Relaxed structures from a DFT study of a Mo vacancy near the interface of h-BN on monolayer MoS2

They can include metastable forms and reference structures, such as a clean host or a free molecule. Learned potentials proposed many of the starting structures, and made any amorphous part.

A periodic cell (B252Mo51N252S104, charge -1, net moment 1 μB), relaxed in HSE06+D3(BJ):
659
Lattice="11.4385 19.8119 0 -11.4384 19.8119 0 0 0 16.3476" pbc="T T T"
S 0.409 2.841 1.542
S -0.471 5.818 1.55
S -4.472 9.854 1.55
S 3.954 10.581 1.525
S -2.287 12.181 1.543
S -5.344 12.888 1.541
S 6.139 12.853 1.542
S -0.042 14.405 1.547
S 8.326 15.122 1.545
S -3.136 15.182 1.543
S -6.21 15.915 1.545
S 5.244 15.892 1.546
S -9.283 16.647 1.543
S 2.164 16.669 1.547
S -0.915 17.444 1.547
S -3.998 18.208 1.546
S 7.442 18.162 1.545
S -7.078 18.947 1.546
S 4.364 18.942 1.546
S -10.155 19.663 1.541
S 1.292 19.72 1.547
S 9.64 20.42 1.54
S -1.784 20.485 1.546
S -4.866 21.243 1.547
S 6.565 21.211 1.545
S -7.947 21.974 1.546
S 3.499 22 1.548
S 0.421 22.762 1.546
S -2.659 23.524 1.546
S 5.712 24.288 1.549
S 2.629 25.044 1.547
S -0.454 25.804 1.547
S -3.529 26.567 1.544
S -6.598 27.326 1.525
S 4.834 27.331 1.549
S 1.745 28.09 1.548
S -1.342 28.852 1.546
S 3.915 30.392 1.544
S 0.846 31.14 1.545
S -2.23 31.895 1.545
S 3.032 33.431 1.544
S -0.039 34.176 1.544
S -0.918 37.207 1.544
S 2.599 5.191 1.551
S -3.481 6.776 1.57
S -1.444 9.192 1.55
S 0.818 11.36 1.55
S 3.05 13.62 1.553
S 8.76 23.455 1.55
S -5.739 24.281 1.553
S -4.426 29.613 1.554
S 1.366 8.175 2.066
Mo -1.356 2.364 3.08
Mo 0.831 4.606 3.08
Mo -2.191 5.405 3.08
Mo 3.16 6.941 3.08
Mo -3.12 8.624 3.08
Mo 5.243 9.292 3.08
Mo 2.224 10.176 3.08
Mo -0.989 10.911 3.08
Mo -4.034 11.64 3.08
Mo -7.09 12.361 3.08
Mo 4.39 12.351 3.08
Mo 1.276 13.134 3.08
Mo -1.82 13.933 3.08
Mo 6.569 14.624 3.08
Mo -4.894 14.659 3.08
Mo -7.964 15.392 3.08
Mo 3.486 15.397 3.08
Mo 0.403 16.175 3.08
Mo -2.682 16.947 3.08
Mo 8.763 16.894 3.08
Mo -5.759 17.689 3.08
Mo 5.683 17.666 3.08
Mo -8.836 18.416 3.08
Mo 2.606 18.444 3.08
Mo -0.468 19.218 3.08
Mo 10.962 19.162 3.08
Mo 7.883 19.933 3.08
Mo -3.548 19.979 3.08
Mo -6.627 20.72 3.08
Mo 4.808 20.716 3.08
Mo -9.702 21.421 3.08
Mo 1.738 21.494 3.08
Mo -1.339 22.258 3.08
Mo -4.418 23.015 3.08
Mo 7.001 22.981 3.08
Mo -7.505 23.748 3.08
Mo 3.947 23.777 3.08
Mo 0.866 24.537 3.08
Mo -2.213 25.299 3.08
Mo -5.281 26.065 3.08
Mo 6.165 26.068 3.08
Mo 3.069 26.822 3.08
Mo -0.017 27.583 3.08
Mo -3.097 28.341 3.08
Mo 5.226 29.126 3.08
Mo 2.166 29.875 3.08
Mo -0.91 30.629 3.08
Mo -3.986 31.396 3.08
Mo 1.28 32.915 3.08
Mo -1.794 33.669 3.08
Mo 0.401 35.948 3.08
S 1.366 8.175 4.095
S 0.409 2.841 4.618
S 2.599 5.191 4.61
S -0.471 5.818 4.611
S -3.481 6.776 4.59
S -1.444 9.192 4.61
S -4.472 9.854 4.61
S 3.954 10.581 4.636
S 0.818 11.36 4.61
S -2.287 12.181 4.617
S -5.344 12.888 4.62
S 6.139 12.853 4.618
S 3.05 13.62 4.608
S -0.042 14.406 4.613
S 8.326 15.122 4.615
S -3.136 15.182 4.617
S -6.21 15.915 4.616
S 5.244 15.892 4.614
S -9.283 16.647 4.617
S 2.164 16.669 4.613
S -0.915 17.444 4.613
S -3.998 18.208 4.615
S 7.442 18.162 4.615
S -7.078 18.947 4.614
S 4.364 18.942 4.614
S -10.155 19.663 4.619
S 1.292 19.72 4.613
S 9.64 20.42 4.62
S -1.784 20.486 4.614
S -4.866 21.243 4.613
S 6.565 21.211 4.615
S -7.947 21.974 4.614
S 3.499 22 4.612
S 0.421 22.762 4.614
S -2.659 23.524 4.614
S 8.76 23.456 4.61
S -5.739 24.281 4.607
S 5.712 24.289 4.611
S 2.629 25.044 4.612
S -0.454 25.804 4.613
S -3.528 26.567 4.616
S -6.597 27.326 4.635
S 4.834 27.331 4.611
S 1.745 28.09 4.612
S -1.342 28.851 4.614
S -4.426 29.613 4.606
S 3.915 30.392 4.616
S 0.846 31.14 4.615
S -2.23 31.895 4.615
S 3.032 33.431 4.616
S -0.039 34.176 4.616
S -0.918 37.207 4.617
B 0.103 1.241 7.884
N -0.987 2.184 7.887
B 1.737 3.128 7.89
B -0.714 3.6 7.896
N 0.649 4.071 7.904
N -1.803 4.542 7.912
B 0.919 5.487 7.927
B -1.529 5.958 7.929
N 2.282 5.958 7.926
N -2.618 6.901 7.929
B 2.555 7.372 7.918
B 0.101 7.843 7.945
N 3.916 7.845 7.913
B -2.346 8.316 7.933
N 1.465 8.316 7.909
B -4.798 8.788 7.894
N -3.436 9.259 7.91
B 4.188 9.26 7.905
B 1.736 9.732 7.924
N 5.551 9.731 7.888
B -0.715 10.201 7.938
N 3.099 10.203 7.917
B -3.164 10.673 7.898
N 0.648 10.674 7.939
B -5.615 11.146 7.882
N -1.803 11.146 7.918
B 5.823 11.147 7.882
N -4.254 11.618 7.879
B 3.371 11.618 7.9
N -6.706 12.09 7.888
B 0.92 12.089 7.909
N 4.734 12.09 7.886
B -1.531 12.56 7.902
N 2.282 12.561 7.899
B -3.981 13.034 7.896
N -0.169 13.033 7.898
B 7.457 13.034 7.896
B -6.432 13.506 7.904
N -2.62 13.506 7.903
B 5.006 13.506 7.903
N -5.07 13.978 7.917
B 2.555 13.977 7.895
N 6.368 13.978 7.914
N -7.521 14.449 7.914
B 0.103 14.448 7.888
N 3.918 14.449 7.914
B -2.348 14.921 7.919
N 1.466 14.92 7.889
N -0.986 15.393 7.902
B -7.248 15.864 7.946
B 4.19 15.864 7.945
B 1.739 16.335 7.903
N -8.338 16.807 7.939
B -0.714 16.808 7.908
N 3.101 16.807 7.939
N 0.649 17.279 7.897
N -1.804 17.751 7.94
N 9.635 17.751 7.939
B 3.373 18.222 7.949
B -10.517 18.694 7.9
B 0.921 18.694 7.898
N -9.155 19.165 7.919
B -1.531 19.166 7.923
N 2.283 19.165 7.916
B 9.907 19.166 7.925
N -0.169 19.637 7.891
N 11.269 19.637 7.894
N -2.621 20.109 7.94
N 8.817 20.109 7.944
B -8.883 20.58 7.909
B 2.556 20.58 7.906
N -7.521 21.051 7.93
B 0.104 21.052 7.882
N 3.917 21.051 7.928
N -9.973 21.523 7.883
B -2.348 21.524 7.908
N 1.466 21.524 7.88
B 9.09 21.524 7.912
B -4.799 21.995 7.922
N -0.986 21.996 7.886
B 6.64 21.995 7.925
B -7.25 22.467 7.905
N -3.437 22.467 7.906
B 4.189 22.467 7.905
N 8.001 22.466 7.91
N -5.888 22.938 7.901
B 1.738 22.94 7.894
N 5.55 22.938 7.902
N -8.339 23.411 7.895
B -0.713 23.412 7.902
N 3.1 23.411 7.898
B -3.164 23.882 7.898
N 0.649 23.884 7.913
B 8.275 23.883 7.897
B -5.615 24.354 7.885
N -1.801 24.355 7.915
B 5.823 24.354 7.886
B -8.067 24.827 7.901
N -4.253 24.826 7.89
B 3.372 24.827 7.912
N 7.185 24.826 7.887
N -6.705 25.298 7.89
N 4.733 25.299 7.896
B -1.529 25.77 7.948
B -3.98 26.241 7.905
B 7.459 26.242 7.896
B -6.432 26.713 7.897
N -2.618 26.713 7.943
B 5.006 26.714 7.903
N -5.07 27.185 7.898
N 6.368 27.185 7.893
N 3.916 27.657 7.936
B -4.797 28.6 7.898
N -3.435 29.071 7.919
B 4.188 29.072 7.922
N 5.55 29.543 7.89
N 3.098 30.015 7.941
B -3.163 30.486 7.908
N -1.802 30.957 7.929
N -4.253 31.43 7.883
B 3.371 31.43 7.91
B 0.92 31.901 7.923
B -1.53 32.373 7.907
N 2.282 32.373 7.907
N -0.169 32.844 7.903
N -2.619 33.317 7.9
B 2.555 33.788 7.898
B 0.104 34.26 7.889
B -2.348 34.733 7.914
N 1.466 34.732 7.889
N -0.986 35.205 7.899
B 1.739 36.148 7.903
B -0.714 36.62 7.907
N 0.649 37.091 7.898
N -0.168 6.43 7.957
N -0.985 8.787 7.964
B -4.798 15.393 7.956
B 6.64 15.393 7.952
N -3.437 15.865 7.961
N 8.002 15.865 7.955
N -5.887 16.336 7.984
N 5.551 16.336 7.982
B -3.165 17.28 7.971
B 8.273 17.28 7.968
B -5.615 17.751 7.998
B 5.823 17.75 7.997
B -8.065 18.222 7.951
N -4.254 18.223 8.003
N 7.184 18.222 8.003
N -6.704 18.693 7.99
N 4.734 18.693 7.989
B -3.982 19.637 7.973
B 7.456 19.637 7.976
B -6.433 20.108 7.965
B 5.006 20.108 7.965
N -5.071 20.58 7.967
N 6.367 20.58 7.97
B 0.922 25.299 7.952
N 2.283 25.771 7.954
N -0.168 26.242 7.983
B 2.555 27.186 7.966
B 0.105 27.656 7.998
B -2.346 28.128 7.952
N 1.465 28.128 8.001
N -0.985 28.599 7.991
B 1.737 29.543 7.974
B -0.713 30.014 7.965
N 0.648 30.486 7.968
N 0.103 1.24 11.254
B -0.986 2.184 11.254
N 1.738 3.127 11.254
N -0.713 3.599 11.254
B 0.648 4.071 11.254
B -1.803 4.543 11.254
N 0.921 5.486 11.254
N -1.531 5.958 11.254
B 2.282 5.957 11.254
B -0.169 6.429 11.254
B -2.62 6.901 11.254
N 2.555 7.373 11.254
N 0.104 7.844 11.254
B 3.916 7.844 11.254
N -2.348 8.316 11.254
B 1.465 8.316 11.254
N -4.799 8.788 11.254
B -0.986 8.788 11.254
B -3.437 9.259 11.254
N 4.189 9.259 11.254
N 1.738 9.731 11.254
B 5.55 9.731 11.254
N -0.714 10.203 11.254
B 3.099 10.203 11.254
N -3.165 10.675 11.254
B 0.648 10.675 11.254
N -5.616 11.146 11.254
B -1.803 11.146 11.254
N 5.823 11.146 11.254
B -4.254 11.618 11.254
N 3.372 11.618 11.254
B -6.705 12.09 11.254
N 0.921 12.09 11.254
B 4.733 12.09 11.254
N -1.53 12.562 11.254
B 2.282 12.562 11.254
N -3.981 13.033 11.254
B -0.169 13.033 11.254
N 7.457 13.033 11.254
N -6.433 13.505 11.254
B -2.62 13.505 11.254
N 5.006 13.505 11.254
B -5.071 13.976 11.254
N 2.555 13.977 11.254
B 6.367 13.977 11.254
B -7.522 14.448 11.254
N 0.104 14.448 11.254
B 3.916 14.448 11.254
N -2.347 14.92 11.254
B 1.465 14.92 11.254
N -4.799 15.392 11.254
B -0.986 15.392 11.254
N 6.64 15.392 11.254
N -7.25 15.863 11.254
B -3.437 15.863 11.254
N 4.189 15.863 11.254
B 8.002 15.864 11.254
B -5.888 16.335 11.254
N 1.737 16.335 11.254
B 5.55 16.335 11.254
B -8.339 16.807 11.254
N -0.713 16.807 11.254
B 3.099 16.807 11.254
N -3.164 17.279 11.254
B 0.648 17.278 11.254
N 8.274 17.279 11.254
N -5.616 17.75 11.254
B -1.803 17.75 11.254
N 5.823 17.75 11.254
B 9.636 17.751 11.254
N -8.067 18.222 11.254
B -4.254 18.222 11.254
N 3.371 18.222 11.254
B 7.184 18.222 11.254
N -10.518 18.694 11.254
B -6.705 18.694 11.254
N 0.92 18.694 11.254
B 4.733 18.694 11.254
B -9.156 19.166 11.254
N -1.53 19.166 11.254
B 2.282 19.166 11.254
N 9.908 19.166 11.254
N -3.981 19.637 11.254
B -0.169 19.637 11.254
N 7.457 19.637 11.254
B 11.27 19.637 11.254
N -6.433 20.109 11.254
B -2.62 20.109 11.254
N 5.006 20.109 11.254
B 8.819 20.109 11.254
N -8.884 20.581 11.254
B -5.071 20.581 11.254
N 2.554 20.581 11.254
B 6.368 20.581 11.254
B -7.522 21.052 11.254
N 0.104 21.052 11.254
B 3.916 21.053 11.254
B -9.973 21.524 11.254
N -2.347 21.524 11.254
B 1.465 21.524 11.254
N 9.091 21.524 11.254
N -4.799 21.996 11.254
B -0.986 21.996 11.254
N 6.64 21.996 11.254
N -7.25 22.467 11.254
B -3.437 22.468 11.254
N 4.189 22.468 11.254
B 8.002 22.468 11.254
B -5.888 22.939 11.254
N 1.738 22.939 11.254
B 5.551 22.94 11.254
B -8.339 23.411 11.254
N -0.714 23.411 11.254
B 3.1 23.411 11.254
N -3.165 23.883 11.254
B 0.648 23.883 11.254
N 8.274 23.883 11.254
N -5.616 24.354 11.254
B -1.803 24.354 11.254
N 5.823 24.354 11.254
N -8.067 24.826 11.254
B -4.254 24.826 11.254
N 3.372 24.826 11.254
B 7.185 24.826 11.254
B -6.705 25.298 11.254
N 0.921 25.298 11.254
B 4.734 25.298 11.254
N -1.531 25.769 11.254
B 2.283 25.769 11.254
N -3.982 26.241 11.254
B -0.169 26.241 11.254
N 7.457 26.241 11.254
N -6.433 26.713 11.254
B -2.62 26.713 11.254
N 5.006 26.713 11.254
B -5.071 27.184 11.254
N 2.555 27.184 11.254
B 6.368 27.185 11.254
N 0.103 27.656 11.254
B 3.917 27.656 11.254
N -2.348 28.128 11.254
B 1.466 28.128 11.254
N -4.799 28.6 11.254
B -0.986 28.6 11.254
B -3.437 29.071 11.254
N 4.189 29.071 11.254
N 1.738 29.543 11.254
B 5.551 29.543 11.254
N -0.714 30.015 11.254
B 3.1 30.015 11.254
N -3.165 30.487 11.254
B 0.648 30.487 11.254
B -1.803 30.958 11.254
B -4.254 31.43 11.254
N 3.372 31.43 11.254
N 0.921 31.902 11.254
N -1.53 32.374 11.254
B 2.283 32.373 11.254
B -0.169 32.845 11.254
B -2.62 33.317 11.254
N 2.555 33.789 11.254
N 0.104 34.26 11.254
N -2.347 34.732 11.254
B 1.465 34.732 11.254
B -0.986 35.204 11.254
N 1.738 36.147 11.254
N -0.713 36.619 11.254
B 0.648 37.091 11.254
N -0.985 8.787 14.544
N -3.437 15.865 14.547
N -5.887 16.336 14.524
N 5.551 16.336 14.526
B -3.165 17.279 14.537
B 8.273 17.28 14.539
B -5.615 17.75 14.509
B 5.823 17.75 14.51
N -4.254 18.222 14.505
N 7.184 18.222 14.505
N -6.705 18.693 14.518
N 4.734 18.693 14.518
B -3.982 19.637 14.534
B 7.456 19.637 14.531
B -6.433 20.108 14.543
B 5.006 20.108 14.543
N -5.071 20.58 14.541
N 6.367 20.579 14.538
N -0.168 26.242 14.525
B 2.555 27.185 14.542
B 0.105 27.656 14.51
N 1.465 28.128 14.507
N -0.985 28.599 14.517
B 1.737 29.543 14.534
B -0.713 30.014 14.543
N 0.648 30.486 14.54
B 0.103 1.241 14.624
N -0.987 2.184 14.621
B 1.737 3.128 14.618
B -0.714 3.6 14.612
N 0.649 4.071 14.604
N -1.803 4.542 14.595
B 0.919 5.486 14.581
B -1.529 5.958 14.578
N 2.282 5.958 14.582
N -0.168 6.43 14.551
N -2.619 6.901 14.578
B 2.555 7.372 14.59
B 0.101 7.843 14.562
N 3.916 7.845 14.595
B -2.346 8.316 14.575
N 1.465 8.316 14.599
B -4.798 8.788 14.614
N -3.436 9.259 14.598
B 4.188 9.26 14.603
B 1.736 9.732 14.584
N 5.551 9.731 14.62
B -0.715 10.201 14.57
N 3.099 10.203 14.591
B -3.164 10.673 14.61
N 0.647 10.674 14.569
B -5.615 11.146 14.626
N -1.803 11.146 14.59
B 5.823 11.146 14.625
N -4.254 11.618 14.629
B 3.371 11.618 14.608
N -6.706 12.09 14.62
B 0.92 12.088 14.599
N 4.734 12.09 14.622
B -1.531 12.56 14.606
N 2.282 12.561 14.609
B -3.981 13.034 14.611
N -0.169 13.033 14.61
B 7.457 13.034 14.612
B -6.432 13.505 14.604
N -2.62 13.506 14.605
B 5.006 13.506 14.605
N -5.071 13.978 14.591
B 2.555 13.976 14.613
N 6.368 13.978 14.593
N -7.521 14.449 14.593
B 0.103 14.448 14.62
N 3.918 14.449 14.594
B -2.348 14.921 14.589
N 1.466 14.92 14.619
B -4.798 15.393 14.552
N -0.986 15.393 14.606
B 6.64 15.393 14.555
B -7.248 15.864 14.562
B 4.19 15.864 14.562
N 8.002 15.865 14.553
B 1.739 16.335 14.605
N -8.338 16.807 14.568
B -0.714 16.808 14.599
N 3.101 16.807 14.569
N 0.649 17.279 14.61
N -1.804 17.751 14.568
N 9.635 17.751 14.569
B -8.066 18.222 14.557
B 3.373 18.221 14.559
B -10.517 18.694 14.607
B 0.921 18.693 14.61
N -9.155 19.164 14.588
B -1.532 19.165 14.585
N 2.284 19.164 14.592
B 9.907 19.166 14.583
N -0.169 19.637 14.617
N 11.269 19.637 14.614
N -2.621 20.109 14.568
N 8.817 20.108 14.563
B -8.883 20.58 14.599
B 2.556 20.58 14.602
N -7.522 21.051 14.578
B 0.104 21.052 14.626
N 3.917 21.051 14.58
N -9.973 21.523 14.625
B -2.348 21.523 14.6
N 1.466 21.524 14.627
B 9.09 21.524 14.596
B -4.799 21.994 14.586
N -0.986 21.996 14.622
B 6.64 21.994 14.583
B -7.25 22.467 14.603
N -3.437 22.467 14.602
B 4.189 22.467 14.603
N 8.001 22.466 14.598
N -5.888 22.938 14.607
B 1.738 22.94 14.614
N 5.55 22.938 14.605
N -8.339 23.411 14.613
B -0.713 23.411 14.606
N 3.1 23.411 14.61
B -3.164 23.882 14.61
N 0.649 23.884 14.595
B 8.275 23.882 14.611
B -5.616 24.354 14.623
N -1.802 24.355 14.593
B 5.823 24.354 14.622
B -8.068 24.826 14.607
N -4.253 24.826 14.618
B 3.372 24.827 14.595
N 7.185 24.826 14.621
N -6.705 25.298 14.618
B 0.922 25.299 14.556
N 4.733 25.298 14.611
B -1.529 25.77 14.56
N 2.282 25.771 14.554
B -3.98 26.241 14.603
B 7.459 26.241 14.611
B -6.432 26.713 14.611
N -2.618 26.713 14.565
B 5.006 26.714 14.605
N -5.07 27.185 14.61
N 6.368 27.185 14.615
N 3.915 27.657 14.572
B -2.346 28.127 14.555
B -4.798 28.6 14.61
N -3.435 29.071 14.589
B 4.188 29.072 14.586
N 5.55 29.543 14.617
N 3.098 30.015 14.567
B -3.163 30.486 14.599
N -1.802 30.957 14.579
N -4.253 31.43 14.625
B 3.371 31.429 14.598
B 0.92 31.9 14.584
B -1.53 32.373 14.601
N 2.282 32.373 14.6
N -0.169 32.844 14.605
N -2.62 33.317 14.608
B 2.555 33.788 14.61
B 0.104 34.26 14.619
B -2.348 34.733 14.593
N 1.466 34.732 14.618
N -0.986 35.204 14.609
B 1.739 36.147 14.604
B -0.714 36.62 14.601
N 0.649 37.091 14.61
